Relaxed surfaces of CaSiN2 (Pbca)

Miller indices refer to the conventional cell with roughly a = 5.1 Å, b = 10.2 Å, c = 14.8 Å. A slab's termination, or an adsorbate's site, needn't be the most stable one. Unless it was free, the lattice is the bulk crystal's, which may come from another functional.

A (001) slab (16 Ca, 32 N and 16 Si atoms), relaxed in r2SCAN:
64
Lattice="5.1173 0 0 0 10.2817 0 0 0 29.456" pbc="T T F"
N 3.344 2.422 7.936
N 4.332 7.563 7.936
Ca 3.677 5.077 8.027
Ca 3.999 10.218 8.027
Si 1.886 2.198 8.648
Si 0.673 7.339 8.648
N 0.962 0.772 8.749
N 1.597 5.913 8.749
N 1.378 3.289 9.831
N 1.18 8.43 9.831
Ca 4.387 2.321 10.091
Ca 3.289 7.462 10.091
Si 1.145 4.967 10.151
Si 1.414 10.108 10.151
N 3.086 0.221 10.458
N 4.59 5.362 10.458
N 0.517 0.225 11.586
N 2.042 5.366 11.586
Si 3.714 4.983 11.928
Si 3.962 10.124 11.928
Ca 1.786 2.324 12.026
Ca 0.773 7.465 12.026
N 3.993 3.322 12.342
N 3.683 8.463 12.342
N 3.524 0.788 13.344
N 4.152 5.929 13.344
Si 4.167 2.375 13.789
Ca 1.229 5.04 13.787
Si 3.509 7.516 13.789
Ca 1.33 10.18 13.787
N 0.734 2.263 14.235
N 1.825 7.404 14.235
N 3.293 2.878 15.221
N 4.383 8.019 15.221
Ca 3.788 0.101 15.669
Si 1.609 2.765 15.666
Ca 3.888 5.242 15.669
Si 0.95 7.906 15.666
N 0.966 4.352 16.111
N 1.593 9.493 16.111
N 1.434 1.819 17.114
N 1.124 6.96 17.114
Ca 4.344 2.816 17.43
Ca 3.332 7.957 17.43
Si 1.156 0.158 17.528
Si 1.403 5.298 17.528
N 3.076 4.916 17.87
N 4.6 10.057 17.87
N 0.527 4.92 18.998
N 2.032 10.06 18.998
Si 3.704 0.174 19.305
Si 3.972 5.314 19.305
Ca 1.828 2.82 19.365
Ca 0.731 7.961 19.365
N 3.937 1.852 19.625
N 3.739 6.993 19.625
N 3.52 4.369 20.707
N 4.156 9.51 20.707
Si 4.444 2.943 20.808
Si 3.232 8.084 20.808
Ca 1.118 0.064 21.429
Ca 1.441 5.205 21.429
N 0.785 2.719 21.52
N 1.773 7.86 21.52

A (011) slab (32 Ca, 64 N and 32 Si atoms), relaxed in r2SCAN with the first 68 atoms held:
128
Lattice="5.1173 0 0 0 17.8427 0 0 0 32.5844" pbc="T T F"
N 4.448 10.594 11.996
N 0.759 14.845 11.99
N 4.358 2.929 12.191
N 0.67 7.181 12.186
Ca 0.981 12.424 12.47
Ca 3.791 17.012 12.479
Ca 3.791 8.254 12.71
Ca 1.578 3.759 12.834
Si 3.685 11.051 13.503
N 3.318 12.75 13.467
N 2.264 10.051 13.615
Si 1.171 15.471 13.574
N 2.854 1.01 13.699
N 2.861 6.262 13.67
N 0.67 17.146 13.666
Si 3.991 2.325 13.78
Si 1.171 6.705 13.794
N 2.861 15.439 14.033
N 0.303 5.298 14.35
Si 1.433 0.569 14.603
Si 3.73 14.032 14.589
N 0.295 1.884 14.684
N 3.229 3.591 14.717
N 0.303 14.475 14.713
Si 3.73 5.266 14.809
N 4.822 10.685 14.768
N 0.759 7.986 14.916
Si 1.126 9.686 14.88
Ca 4.137 16.978 15.549
Ca 1.232 12.483 15.672
Ca 1.232 3.725 15.904
Ca 3.539 8.313 15.913
N 3.229 13.556 16.197
N 1.8 17.808 16.192
N 3.318 5.892 16.393
N 1.889 10.143 16.387
Ca 3.885 2.132 16.681
Ca 1.578 15.386 16.671
Ca 3.885 11.216 16.912
Ca 0.981 6.721 17.035
Si 3.991 14.013 17.704
N 4.358 15.713 17.669
Si 1.388 0.591 17.775
N 0.295 13.014 17.816
N 1.889 2.265 17.868
N 4.822 3.973 17.901
N 4.815 9.224 17.872
Si 3.685 5.288 17.981
Si 1.388 9.667 17.996
N 4.815 0.559 18.235
N 2.256 8.26 18.551
Si 1.126 3.531 18.805
Si 3.946 16.994 18.79
N 2.264 4.846 18.885
N 4.448 6.553 18.918
N 2.256 17.438 18.914
Si 3.946 8.228 19.011
N 2.854 13.648 18.97
N 1.8 10.949 19.117
Si 1.433 12.648 19.082
Ca 3.539 2.097 19.751
Ca 1.327 15.446 19.874
Ca 1.327 6.687 20.105
Ca 4.137 11.275 20.115
N 0.759 2.927 20.393
N 4.448 16.519 20.399
N 4.358 8.854 20.594
N 0.67 13.105 20.589
Ca 3.331 2.297 7.85
N 1.877 4.087 7.928
Ca 4.883 5.137 7.961
N 3.282 17.768 8.007
Ca 3.925 14.434 8.267
Ca 1.018 0.211 8.68
N 1.901 14.221 9.398
N 4.824 3.312 9.48
N 0.128 6.865 9.466
N 4.453 9.677 9.484
Si 1.454 3.669 9.557
Si 3.623 17.266 9.589
Si 4.11 8.075 9.667
Si 1.307 12.682 9.677
N 4.736 15.897 9.658
N 4.77 12.533 9.827
N 2.298 2.261 10.141
Si 3.963 11.046 10.383
N 2.278 11.558 10.412
Si 1.099 15.504 10.404
N 2.748 7.635 10.501
N 2.218 16.788 10.529
N 4.471 0.61 10.552
Si 3.984 2.289 10.623
Si 1.375 6.599 10.684
N 1.707 4.928 10.77
Ca 1.308 9.479 11.177
Ca 4.1 5.27 11.429
Ca 3.547 14.131 11.417
Ca 1.312 0.836 11.738
Ca 3.806 5.02 20.846
Ca 1.017 0.587 21.156
Ca 1.57 9.568 21.167
Ca 3.81 14.221 21.407
N 3.41 0.928 21.814
Si 3.743 17.101 21.9
Si 1.133 3.568 21.961
N 0.647 5.246 22.032
N 2.9 6.911 22.055
N 2.369 16.064 22.083
Si 4.019 8.195 22.18
N 2.839 12.141 22.172
Si 1.155 12.653 22.201
N 2.819 3.596 22.444
N 0.347 11.166 22.757
N 0.381 7.802 22.927
Si 3.81 11.017 22.907
Si 1.007 15.624 22.918
Si 3.663 2.188 23.028
Si 1.494 6.433 22.996
N 0.294 2.544 23.104
N 0.664 14.022 23.1
N 4.989 16.834 23.119
N 3.216 9.478 23.186
Ca 4.099 5.646 23.904
Ca 1.193 9.265 24.317
Ca 0.235 0.72 24.624
N 1.835 5.931 24.577
N 3.24 1.77 24.657
Ca 1.787 3.559 24.735

A (102) slab (48 Ca, 96 N and 48 Si atoms), relaxed in r2SCAN with the first 76 atoms held:
192
Lattice="10.2817 0 0 0 17.8156 0 0 0 28.5972" pbc="T T F"
N 7.057 3.258 12.005
Ca 2.348 8.842 11.961
N 8.365 12.165 12.005
Ca 2.793 17.75 11.961
N 0.222 6.826 12.113
N 4.919 15.733 12.113
N 5.363 8.139 12.295
N 10.06 17.046 12.295
N 3.224 2.799 12.404
Ca 7.489 6.122 12.448
N 1.916 11.706 12.404
Ca 7.934 15.03 12.448
Ca 5.282 1.604 12.71
Ca 10.14 10.512 12.71
Ca 0.141 1.55 12.788
Ca 4.999 10.458 12.788
Ca 2.348 5.779 12.937
Ca 2.793 14.687 12.937
N 0.906 3.83 13.585
N 8.492 8.095 13.562
N 4.235 12.738 13.585
N 6.93 17.003 13.562
Si 7.542 3.163 13.675
N 5.363 5.703 13.712
Si 10.147 7.53 13.669
Si 7.881 12.071 13.675
N 10.06 14.611 13.712
Si 5.276 16.438 13.669
Si 5.006 7.406 13.846
Si 0.135 16.313 13.846
Si 2.401 2.987 13.926
Si 2.74 11.895 13.926
N 8.365 1.668 14.015
N 0.906 8.895 14.014
N 7.057 10.576 14.015
N 4.235 17.803 14.014
N 8.492 4.527 14.184
N 6.93 13.435 14.184
N 3.351 7.497 14.414
N 1.79 16.405 14.414
N 1.916 1.449 14.582
N 6.047 3.13 14.583
N 3.224 10.356 14.582
N 9.376 12.037 14.583
Si 7.881 0.13 14.672
Si 7.542 9.038 14.672
Si 10.147 4.619 14.751
Si 5.276 13.527 14.751
Si 5.006 4.494 14.929
N 0.222 6.321 14.885
Si 2.401 8.861 14.923
Si 0.135 13.402 14.929
N 4.919 15.229 14.885
Si 2.74 17.769 14.923
N 3.351 3.929 15.035
N 6.047 8.194 15.012
N 1.79 12.837 15.035
N 9.376 17.102 15.012
Ca 7.489 6.246 15.661
Ca 7.934 15.153 15.661
Ca 10.14 1.567 15.81
Ca 5.282 10.475 15.81
Ca 4.999 1.512 15.887
Ca 0.141 10.42 15.887
Ca 2.348 5.903 16.149
Ca 2.793 14.81 16.149
N 7.057 0.318 16.193
N 8.365 9.226 16.193
N 0.222 3.886 16.302
N 4.919 12.794 16.302
N 5.363 5.199 16.484
N 10.06 14.107 16.484
Ca 7.489 3.182 16.636
N 1.916 8.767 16.592
Ca 7.934 12.09 16.636
N 3.224 17.674 16.592
Ca 0.133 16.72 7.5
N 8.497 15.422 7.912
N 0.24 1.639 7.953
Ca 6.81 9.744 7.997
N 5.098 11.115 8.142
N 1.743 15.272 8.26
Ca 5.096 13.436 8.356
Ca 0.014 13.765 8.445
Ca 7.789 17.646 8.425
Ca 0.041 3.783 8.46
Ca 2.882 8.719 8.873
Ca 2.812 17.512 8.923
N 1.007 6.904 9.3
N 8.379 10.837 9.447
N 4.298 15.578 9.361
N 6.899 1.823 9.548
N 5.26 8.724 9.524
Si 7.952 15.021 9.492
Si 0.195 1.255 9.614
N 8.302 4.498 9.66
Si 7.596 5.999 9.745
Si 4.889 10.498 9.702
Si 2.699 14.895 9.658
N 9.918 17.457 9.668
Si 5.268 1.67 9.819
Si 9.986 10.614 9.824
N 0.795 11.85 9.833
N 7.053 13.539 9.81
N 4.185 2.906 9.851
Si 2.144 5.95 10.039
N 8.513 7.333 10.103
N 6.995 16.322 10.213
N 3.116 13.304 10.284
Si 7.85 2.967 10.427
N 1.837 4.348 10.356
N 6.072 6.139 10.357
N 3.3 10.396 10.409
N 4.74 0.235 10.5
N 1.723 1.421 10.47
Si 10.173 7.537 10.5
Si 7.491 12.027 10.476
N 9.415 14.877 10.485
Si 5.296 16.355 10.519
N 0.206 9.235 10.64
N 9.421 2.285 10.674
Si 2.685 2.803 10.735
N 3.407 6.807 10.739
Si 5.053 7.494 10.701
Si 2.359 11.824 10.694
Si 0.159 16.259 10.788
N 6.017 11.169 10.86
N 1.85 15.801 10.939
Ca 7.46 9.218 11.36
Ca 8.05 0.206 11.488
Ca 4.973 4.469 11.454
Ca 5.174 13.455 11.491
Ca 10.056 4.441 11.627
Ca 0.152 13.363 11.76
Ca 5.293 16.477 16.838
Ca 4.915 7.583 16.97
Ca 10.114 7.555 17.143
Ca 2.909 11.818 17.109
Ca 0.033 16.385 17.106
Ca 2.319 2.806 17.237
N 0.876 0.856 17.737
N 6.991 14.039 17.658
Si 5.3 13.581 17.81
Si 7.5 0.2 17.903
Si 10.194 4.531 17.896
N 8.548 5.217 17.858
Si 7.825 9.221 17.863
N 4.281 9.739 17.923
N 5.347 2.789 17.957
Si 5.032 4.488 18.097
N 6.864 10.603 18.128
N 9.881 11.789 18.097
Si 0.155 13.485 18.078
N 4.274 14.963 18.113
Si 2.35 17.813 18.121
N 8.44 1.628 18.188
N 0.931 5.885 18.24
N 6.978 7.676 18.241
Si 2.709 9.058 18.17
N 8.257 16.536 18.313
N 1.854 13.518 18.384
N 3.372 4.691 18.494
Si 7.285 6.075 18.558
N 9.326 9.118 18.746
N 5.936 0.174 18.764
Si 4.845 1.41 18.774
Si 0.127 10.354 18.778
N 1.912 16.301 18.787
Si 10.029 1.526 18.896
Si 2.455 6.026 18.852
N 3.161 7.526 18.937
N 4.777 12.383 18.929
Si 7.839 14.945 18.939
N 1.759 10.201 19.049
Si 5.336 10.769 18.984
N 3.238 1.188 19.15
N 0.12 3.301 19.073
Si 2.811 14.819 19.105
N 9.438 14.262 19.236
N 6.148 5.12 19.298
Ca 8.023 3.306 19.724
Ca 7.952 12.328 19.674
Ca 5.182 8.242 20.137
Ca 2.648 12.194 20.172
Ca 5.155 16.075 20.152
Ca 10.237 16.404 20.242
N 6.884 14.568 20.337
N 10.239 0.909 20.456
Ca 1.669 2.281 20.6
N 5.381 10.385 20.644
N 3.356 14.418 20.686
Ca 5.274 13.12 21.098

A (010) slab (16 Ca, 32 N and 16 Si atoms), relaxed in r2SCAN with the first 24 atoms held:
64
Lattice="5.1173 0 0 0 14.5824 0 0 0 25.5845" pbc="T T F"
N 2.264 7.364 10.876
N 4.822 14.509 10.876
N 3.318 2.364 11.003
N 0.759 4.927 11.003
N 4.448 8.741 11.887
N 1.889 13.133 11.887
N 2.256 10.347 12.57
N 4.815 11.526 12.57
Ca 1.232 0.875 12.651
Si 3.73 2.765 12.657
Si 1.171 4.526 12.657
Ca 3.791 6.416 12.651
Ca 1.327 8.166 12.934
Si 3.946 10.056 12.927
Si 1.388 11.817 12.927
Ca 3.885 13.707 12.934
N 0.303 3.056 13.014
N 2.861 4.235 13.014
N 3.229 1.45 13.698
N 0.67 5.842 13.698
N 4.358 9.655 14.582
N 1.8 12.218 14.582
N 0.295 0.073 14.709
N 2.854 7.218 14.709
N 2.113 3.078 7.916
N 4.671 4.214 7.916
Ca 3.395 7.584 7.933
Ca 0.836 14.29 7.933
Si 3.755 2.823 8.003
Si 1.197 4.468 8.003
N 4.391 1.385 8.518
N 1.832 5.906 8.518
N 3.284 9.544 9.314
N 0.725 12.329 9.314
N 2.134 0.165 9.684
N 4.693 7.126 9.684
Si 3.623 0.872 10.077
Si 1.065 6.419 10.077
Ca 0.97 2.411 10.151
Ca 3.528 4.88 10.151
Ca 1.038 9.971 10.163
Ca 3.597 11.903 10.163
Si 3.65 8.326 10.454
Si 1.092 13.547 10.454
Si 4.026 1.035 15.131
Si 1.467 6.256 15.131
Ca 1.521 2.68 15.422
Ca 4.079 4.611 15.422
Ca 1.589 9.702 15.433
Ca 4.148 12.171 15.433
Si 4.053 8.164 15.508
Si 1.494 13.71 15.508
N 0.425 7.456 15.901
N 2.983 14.417 15.901
N 4.392 2.253 16.27
N 1.833 5.038 16.27
N 3.285 8.677 17.067
N 0.727 13.197 17.067
Si 3.921 10.114 17.581
Si 1.362 11.759 17.581
Ca 4.281 0.293 17.652
Ca 1.722 6.998 17.652
N 0.446 10.369 17.669
N 3.005 11.505 17.669
